Relaxed structures from a DFT study of the gas-phase reaction HfCp2Cl2 + cyclo[NHSiH2NHSiH2] → Hf(NHSiH2NHSiH2Cl)Cp2Cl; second reactant: a molecular model of a silazane ring of two Si, surface modeled: silicon nitride

They can include metastable forms and fragments. Learned potentials proposed many of the starting structures.

A free molecule (10 C, 2 Cl, 16 H, 1 Hf, 2 N and 2 Si atoms, singlet), relaxed in ωB97X-D3(BJ):
33
pbc="F F F"
Hf -0.617 -0.638 -0.668
C -3.058 -0.23 -0.25
H -3.678 -1.04 0.133
C -2.853 0.082 -1.611
H -3.241 -0.475 -2.461
C -1.994 1.208 -1.68
H -1.632 1.672 -2.598
C -1.697 1.614 -0.353
H -1.054 2.441 -0.056
C -2.338 0.72 0.532
H -2.305 0.772 1.619
C 0.929 -1.449 1.134
H 1.746 -0.8 1.445
C -0.373 -1.437 1.685
H -0.708 -0.801 2.501
C -1.143 -2.425 1.011
H -2.182 -2.677 1.215
C -0.316 -3.035 0.041
H -0.616 -3.806 -0.667
C 0.962 -2.424 0.104
H 1.809 -2.652 -0.541
Cl -0.62 -1.755 -2.826
N 1.007 0.623 -1.016
H 0.75 1.382 -1.638
Si 2.695 0.583 -0.791
H 3.268 -0.78 -0.655
H 3.365 1.251 -1.942
N 3.072 1.429 0.69
H 3.947 1.237 1.156
Si 2.07 2.627 1.358
H 2.867 3.531 2.216
H 1.347 3.372 0.306
Cl 0.589 1.88 2.607
